Relaxed surfaces of TmPtP (P-6m2)

Miller indices refer to the conventional cell with roughly a = 4.1 Å, c = 3.8 Å. A slab's termination, or an adsorbate's site, needn't be the most stable one. Unless it was free, the lattice is the bulk crystal's, which may come from another functional.

A (10-11) slab (3 P, 3 Pt and 3 Tm atoms), relaxed in RPBE with the first 3 atoms held:
9
Lattice="4.1281 0 0 2.0641 5.2711 0 0 0 21.4299" pbc="T T F"
Pt 2.064 3.461 10.277
Tm 2.064 0.422 10.715
P 4.128 2.653 11.153
Pt 2.064 0.488 7.913
P 2.064 4.769 8.166
Tm 4.128 2.616 8.269
Pt 4.128 1.107 12.969
Tm 2.064 3.365 13.203
P 2.064 0.163 13.656

A (10-11) slab (3 P, 3 Pt and 3 Tm atoms), relaxed in RPBE with the first 5 atoms held:
9
Lattice="4.1281 0 0 2.0641 5.2711 0 0 0 21.4299" pbc="T T F"
Pt 2.064 0.488 6.663
P 2.064 4.769 6.916
Tm 4.128 2.616 7.019
Pt 2.064 3.461 9.027
Tm 2.064 0.422 9.465
P 4.128 2.538 9.885
Pt 4.128 1.038 11.73
Tm 2.064 3.298 11.944
P 2.064 0.083 12.408

A (10-11) slab with H added as an adsorbate (1 H, 6 P, 6 Pt and 6 Tm atoms), relaxed in RPBE with the first 10 atoms held:
19
Lattice="2.0641 5.2711 0 -6.1922 5.2711 0 0 0 21.4299" pbc="T T F"
P -4.128 5.434 6.524
P 0 5.434 6.524
Tm -2.064 3.365 6.977
Tm -4.128 8.636 6.977
Pt 0 1.107 7.211
Pt -2.064 6.378 7.211
P 0 2.653 9.027
P -2.064 7.924 9.027
Tm -4.128 5.693 9.465
Tm 0 5.693 9.465
Pt -2.064 3.542 9.914
Pt -4.126 8.838 9.889
P -4.04 10.275 11.817
Tm 0.024 2.663 11.912
Tm -2.12 8.05 11.948
P -2.146 4.814 11.965
Pt -0.029 5.737 12.24
Pt -4.062 6.007 12.552
H -4.341 7.449 13.383

A (10-11) slab with H added as an adsorbate (1 H, 6 P, 6 Pt and 6 Tm atoms), relaxed in RPBE with the first 10 atoms held:
19
Lattice="2.0641 5.2711 0 -6.1922 5.2711 0 0 0 21.4299" pbc="T T F"
Pt -4.128 5.759 6.663
Pt 0 5.759 6.663
P -2.064 4.769 6.916
P -4.128 10.041 6.916
Tm 0 2.616 7.019
Tm -2.064 7.888 7.019
Pt -2.064 3.461 9.027
Pt -4.128 8.732 9.027
Tm -4.128 5.693 9.465
Tm 0 5.693 9.465
P 0.002 2.502 9.88
P -2.066 7.845 9.947
Pt 0.036 0.947 11.714
Pt -2.096 6.215 11.703
Tm -1.993 3.216 11.94
Tm -4.193 8.499 11.93
P 0 5.282 12.442
P -4.121 5.3 12.635
H -4.12 5.549 14.048

A (10-11) slab with CH3 added as an adsorbate (1 C, 3 H, 6 P, 6 Pt and 6 Tm atoms), relaxed in RPBE with the first 10 atoms held:
22
Lattice="2.0641 5.2711 0 -6.1922 5.2711 0 0 0 21.4299" pbc="T T F"
P -4.128 5.434 6.524
P 0 5.434 6.524
Tm -2.064 3.365 6.977
Tm -4.128 8.636 6.977
Pt 0 1.107 7.211
Pt -2.064 6.378 7.211
P 0 2.653 9.027
P -2.064 7.924 9.027
Tm -4.128 5.693 9.465
Tm 0 5.693 9.465
Pt -2.08 3.544 9.924
Pt -4.126 8.827 9.891
P -4.003 10.287 11.787
Tm 0.011 2.681 11.881
P -2.166 4.87 11.929
Tm -2.103 7.986 11.986
Pt -0.002 5.716 12.237
Pt -4.174 6.08 12.647
C -3.163 7.271 14.178
H -3.289 8.375 14.195
H -2.076 7.038 14.277
H -3.604 6.924 15.122

A (10-11) slab with CH3 added as an adsorbate (1 C, 3 H, 6 P, 6 Pt and 6 Tm atoms), relaxed in RPBE with the first 10 atoms held:
22
Lattice="2.0641 5.2711 0 -6.1922 5.2711 0 0 0 21.4299" pbc="T T F"
Pt -4.128 5.759 6.663
Pt 0 5.759 6.663
P -2.064 4.769 6.916
P -4.128 10.041 6.916
Tm 0 2.616 7.019
Tm -2.064 7.888 7.019
Pt -2.064 3.461 9.027
Pt -4.128 8.732 9.027
Tm -4.128 5.693 9.465
Tm 0 5.693 9.465
P 0 2.563 9.944
P -2.065 7.776 9.886
Pt -0.055 0.948 11.728
Pt -2.009 6.233 11.74
Tm -2.116 3.252 11.905
Tm -4.069 8.503 11.926
P -4.128 5.308 12.433
P 0.002 5.333 12.701
C 0.011 5.584 14.583
H 0.029 6.648 14.858
H -0.893 5.137 15.02
H 0.903 5.108 15.016

A (10-11) slab (6 P, 6 Pt and 6 Tm atoms), relaxed in RPBE with the first 10 atoms held:
18
Lattice="2.0641 5.2711 0 -6.1922 5.2711 0 0 0 21.4299" pbc="T T F"
P -4.128 5.434 6.524
P 0 5.434 6.524
Tm -2.064 3.365 6.977
Tm -4.128 8.636 6.977
Pt 0 1.107 7.211
Pt -2.064 6.378 7.211
P 0 2.653 9.027
P -2.064 7.924 9.027
Tm -4.128 5.693 9.465
Tm 0 5.693 9.465
Pt -2.065 3.552 9.944
Pt -4.128 8.825 9.943
Tm -0.005 2.66 11.904
Tm -2.061 7.933 11.901
P -4.134 10.128 12.016
P -2.074 4.822 12.05
Pt -4.131 5.818 12.286
Pt -0.012 5.807 12.285
